Relaxed structures: monolayer PdS2 on PtTe

The learned potential PET-MAD placed the sheet on the contact. DFT then relaxed the sheet and the contact's outer planes.

The sheet on a slab of the contact (Pd14Pt60S28Te60), relaxed in r2SCAN+rVV10:
162
Lattice="5.407 11.0522 0 -16.221 5.5261 0 0 0 29.195" pbc="T T F"
Te -2.043 0.982 7.077
Te -8.171 3.93 7.077
Te -4.205 4.298 7.077
Te -0.24 4.667 7.077
Te -14.298 6.877 7.077
Te -10.333 7.245 7.077
Te -6.368 7.614 7.077
Te -2.403 7.982 7.077
Te 1.562 8.351 7.077
Te -12.496 10.561 7.077
Te -8.531 10.929 7.077
Te -4.566 11.298 7.077
Te -0.601 11.666 7.077
Te -10.694 14.245 7.077
Te -6.729 14.613 7.077
Pt 0 0 8.286
Pt -6.128 2.947 8.286
Pt -2.163 3.316 8.286
Pt 1.802 3.684 8.286
Pt -12.256 5.894 8.286
Pt -8.291 6.263 8.286
Pt -4.326 6.631 8.286
Pt -0.36 7 8.286
Pt 3.605 7.368 8.286
Pt -10.453 9.579 8.286
Pt -6.488 9.947 8.286
Pt -2.523 10.315 8.286
Pt 1.442 10.684 8.286
Pt -8.651 13.263 8.286
Pt -4.686 13.631 8.286
Pt -4.085 1.965 9.739
Pt -0.12 2.333 9.739
Pt -10.213 4.912 9.739
Pt -6.248 5.28 9.739
Pt -2.283 5.649 9.739
Pt 1.682 6.017 9.739
Pt -12.376 8.228 9.739
Pt -8.411 8.596 9.739
Pt -4.446 8.964 9.739
Pt -0.481 9.333 9.739
Pt 3.484 9.701 9.739
Pt -10.574 11.912 9.739
Pt -6.608 12.28 9.739
Pt -2.643 12.649 9.739
Pt -8.771 15.596 9.739
Te -2.043 0.982 10.959
Te -8.171 3.93 10.959
Te -4.205 4.298 10.959
Te -0.24 4.667 10.959
Te -14.298 6.877 10.959
Te -10.333 7.245 10.959
Te -6.368 7.614 10.959
Te -2.403 7.982 10.959
Te 1.562 8.351 10.959
Te -12.496 10.561 10.959
Te -8.531 10.929 10.959
Te -4.566 11.298 10.959
Te -0.601 11.666 10.959
Te -10.694 14.245 10.959
Te -6.729 14.613 10.959
Te -6.082 2.959 13.699
Te -2.146 3.297 13.739
Te -12.228 5.887 13.733
Te -8.249 6.289 13.705
Te -4.285 6.633 13.693
Te -0.334 6.954 13.72
Te -14.402 9.163 13.744
Te -10.441 9.573 13.703
Te -6.46 9.973 13.694
Te -2.472 10.314 13.714
Te 1.471 10.668 13.717
Te -12.621 12.87 13.736
Te -8.642 13.274 13.717
Te -4.629 13.652 13.696
Te -10.81 16.565 13.72
Pt -4.025 1.922 14.946
Pt -10.113 4.912 14.924
Pt -6.163 5.275 14.918
Pt -8.34 8.604 14.918
Pt -4.369 8.955 14.9
Pt -0.389 9.277 14.92
Pt -10.517 11.883 14.922
Pt -6.518 12.3 14.901
Pt -2.541 12.638 14.918
Pt -8.713 15.588 14.942
Pt -0.065 2.291 14.964
Pt -2.217 5.617 14.95
Pt 1.742 5.948 14.955
Pt -12.289 8.201 14.952
Pt 3.549 9.663 14.951
Pt -8.412 10.945 16.349
Pt -4.443 11.285 16.341
Pt -1.963 0.933 16.42
Pt -8.045 3.913 16.378
Pt -4.114 4.249 16.392
Pt -0.156 4.605 16.433
Pt -14.186 6.861 16.41
Pt -10.205 7.218 16.404
Pt -6.268 7.609 16.357
Pt -2.302 7.97 16.371
Pt 1.668 8.269 16.397
Pt -12.391 10.521 16.412
Pt -0.501 11.579 16.387
Pt -10.596 14.186 16.391
Pt -6.608 14.625 16.366
Te -4.181 6.59 17.523
Te -6.326 9.942 17.531
Te -4.524 13.598 17.543
Te -5.978 2.843 17.555
Te -2.048 3.245 17.624
Te -12.091 5.878 17.619
Te -8.095 6.221 17.591
Te -0.242 6.945 17.587
Te -14.262 9.172 17.642
Te -10.25 9.559 17.554
Te -2.404 10.266 17.611
Te 1.587 10.57 17.594
Te -12.454 12.828 17.632
Te -8.458 13.255 17.577
Te -10.655 16.514 17.553
S 1.195 6.429 20.603
S -0.424 9.249 20.562
S -9.657 11.961 20.62
S -11.241 14.765 20.576
S -0.394 3.695 20.732
S -15.018 6.486 20.744
S -11.269 9.175 20.739
S -4.233 11.982 20.704
S 1.162 12.075 20.652
S -5.833 14.765 20.736
S -9.655 6.45 20.82
S -5.822 3.766 20.885
S -5.834 9.178 20.854
S -4.247 6.453 20.953
Pd 1.73 8.624 21.168
Pd -9.099 14.136 21.243
Pd -0.975 0.336 21.266
Pd -0.954 5.86 21.317
Pd -11.8 11.373 21.277
Pd -6.397 11.373 21.335
Pd -0.972 11.401 21.275
Pd -3.658 3.12 21.425
Pd -11.814 5.851 21.416
Pd -14.476 8.63 21.404
Pd -9.101 8.613 21.399
Pd -3.656 8.623 21.431
Pd -3.687 14.139 21.383
Pd -6.408 5.874 21.57
S -1.463 8.037 21.931
S 3.867 8.019 21.873
S 2.276 10.768 21.855
S -1.507 2.46 22.005
S -13.964 5.203 22.013
S 2.286 5.282 21.998
S -8.559 10.788 21.968
S -3.097 10.781 22
S -6.976 13.515 21.965
S -6.956 2.454 22.051
S -8.573 5.221 22.126
S -12.353 8.003 22.113
S -3.041 5.237 22.155
S -6.983 8.03 22.184

The sheet on a slab of the contact (Pd14Pt64S28Te64), relaxed in r2SCAN+rVV10:
170
Lattice="5.407 5.5261 0 -21.628 16.5782 0 0 0 29.7458" pbc="T T F"
Te -1.577 1.612 7.094
Te 1.127 4.375 7.094
Te -2.591 5.411 7.094
Te -6.308 6.447 7.094
Te 0.113 8.174 7.094
Te -3.605 9.21 7.094
Te -7.322 10.246 7.094
Te -11.039 11.282 7.094
Te -14.757 12.319 7.094
Te -4.619 13.009 7.094
Te -8.336 14.046 7.094
Te -12.053 15.082 7.094
Te -15.77 16.118 7.094
Te -19.488 17.154 7.094
Te -13.067 18.881 7.094
Te -16.784 19.917 7.094
Pt 0 0 8.387
Pt 2.704 2.763 8.387
Pt -1.014 3.799 8.387
Pt -4.731 4.835 8.387
Pt 1.69 6.562 8.387
Pt -2.028 7.598 8.387
Pt -5.745 8.634 8.387
Pt -9.462 9.671 8.387
Pt -13.18 10.707 8.387
Pt -3.041 11.398 8.387
Pt -6.759 12.434 8.387
Pt -10.476 13.47 8.387
Pt -14.193 14.506 8.387
Pt -17.911 15.542 8.387
Pt -11.49 17.269 8.387
Pt -15.207 18.305 8.387
Pt 0.563 2.187 9.899
Pt -3.154 3.224 9.899
Pt 3.267 4.95 9.899
Pt -0.451 5.987 9.899
Pt -4.168 7.023 9.899
Pt -7.885 8.059 9.899
Pt -11.602 9.095 9.899
Pt -1.464 9.786 9.899
Pt -5.182 10.822 9.899
Pt -8.899 11.858 9.899
Pt -12.616 12.894 9.899
Pt -16.334 13.93 9.899
Pt -9.913 15.657 9.899
Pt -13.63 16.693 9.899
Pt -17.347 17.73 9.899
Pt -14.644 20.492 9.899
Te -1.577 1.612 11.197
Te 1.127 4.375 11.197
Te -2.591 5.411 11.197
Te -6.308 6.447 11.197
Te 0.113 8.174 11.197
Te -3.605 9.21 11.197
Te -7.322 10.246 11.197
Te -11.039 11.282 11.197
Te -14.757 12.319 11.197
Te -4.619 13.009 11.197
Te -8.336 14.046 11.197
Te -12.053 15.082 11.197
Te -15.77 16.118 11.197
Te -19.488 17.154 11.197
Te -13.067 18.881 11.197
Te -16.784 19.917 11.197
Te -9.505 9.661 13.931
Te -3.059 11.396 13.935
Te -6.792 12.416 13.939
Te -4.749 4.801 13.997
Te 1.68 6.54 14.048
Te -2.039 7.566 14.001
Te -5.755 8.617 13.952
Te -13.226 10.737 13.962
Te -10.523 13.492 13.966
Te -14.25 14.519 14.024
Te -11.541 17.267 14.033
Te 2.671 2.753 14.087
Te -1.021 3.769 14.06
Te 5.38 5.505 14.094
Te -17.945 15.545 14.076
Te -15.249 18.312 14.069
Pt -7.936 8.055 15.228
Pt -11.678 9.079 15.213
Pt -5.221 10.806 15.23
Pt -8.963 11.842 15.219
Pt -3.201 3.204 15.336
Pt -0.495 5.963 15.335
Pt -4.217 6.992 15.27
Pt -1.533 9.772 15.263
Pt -12.675 12.901 15.288
Pt -16.391 13.902 15.347
Pt -9.956 15.65 15.289
Pt -13.694 16.681 15.349
Pt 0.515 2.156 15.395
Pt 3.21 4.932 15.392
Pt -17.403 17.717 15.389
Pt -14.686 20.471 15.394
Pt -7.385 10.244 16.73
Pt -11.106 11.236 16.73
Pt -4.704 13.004 16.718
Pt -2.669 5.402 16.833
Pt -6.391 6.436 16.757
Pt 0.012 8.179 16.807
Pt -3.695 9.175 16.775
Pt -14.81 12.279 16.844
Pt -8.395 13.988 16.76
Pt -12.094 15.068 16.828
Pt -1.658 1.601 16.903
Pt 1.035 4.349 16.902
Pt -15.842 16.065 16.872
Pt -19.551 17.118 16.93
Pt -13.116 18.835 16.9
Pt -16.847 19.901 16.913
Te -5.882 8.615 18.05
Te -9.535 9.638 18.014
Te -13.236 10.619 18.049
Te -3.172 11.383 17.996
Te -10.558 13.381 18.038
Te -4.86 4.839 18.088
Te 1.534 6.571 18.118
Te -2.144 7.598 18.117
Te -6.824 12.396 18.07
Te -14.241 14.462 18.114
Te -15.3 18.236 18.143
Te 2.61 2.747 18.184
Te -1.156 3.798 18.186
Te 5.295 5.514 18.207
Te -17.991 15.483 18.2
Te -11.541 17.216 18.179
S -13.899 16.953 21.148
S -8.5 11.439 21.236
S -15.514 14.153 21.22
S 0.744 3.103 21.272
S -3.067 5.896 21.311
S 2.374 5.856 21.254
S -10.088 8.631 21.257
S 0.734 8.654 21.277
S -13.921 11.427 21.347
S -10.079 14.218 21.338
S -19.311 16.955 21.273
S -15.503 19.742 21.251
S -4.631 8.648 21.367
S -3.04 11.38 21.398
Pd -16.051 16.334 21.798
Pd -13.352 19.109 21.837
Pd -2.508 2.51 21.872
Pd 0.199 5.267 21.87
Pd -7.92 8.042 21.91
Pd -10.643 10.811 21.877
Pd -5.222 10.806 21.947
Pd -13.351 13.585 21.891
Pd -7.932 13.581 21.924
Pd -10.667 16.36 21.95
Pd -18.727 19.098 21.913
Pd -16.047 21.873 21.936
Pd -5.211 5.277 21.97
Pd -2.487 8.037 21.994
S -7.389 10.204 22.518
S -18.179 15.721 22.522
S -12.835 15.751 22.511
S -16.576 18.47 22.517
S -0.38 1.917 22.587
S -1.94 4.649 22.554
S 3.445 4.662 22.62
S -5.784 7.432 22.622
S -0.326 7.403 22.581
S -12.771 10.198 22.593
S -16.637 12.988 22.566
S -11.211 12.958 22.564
S -5.785 12.958 22.584
S -1.926 10.174 22.706
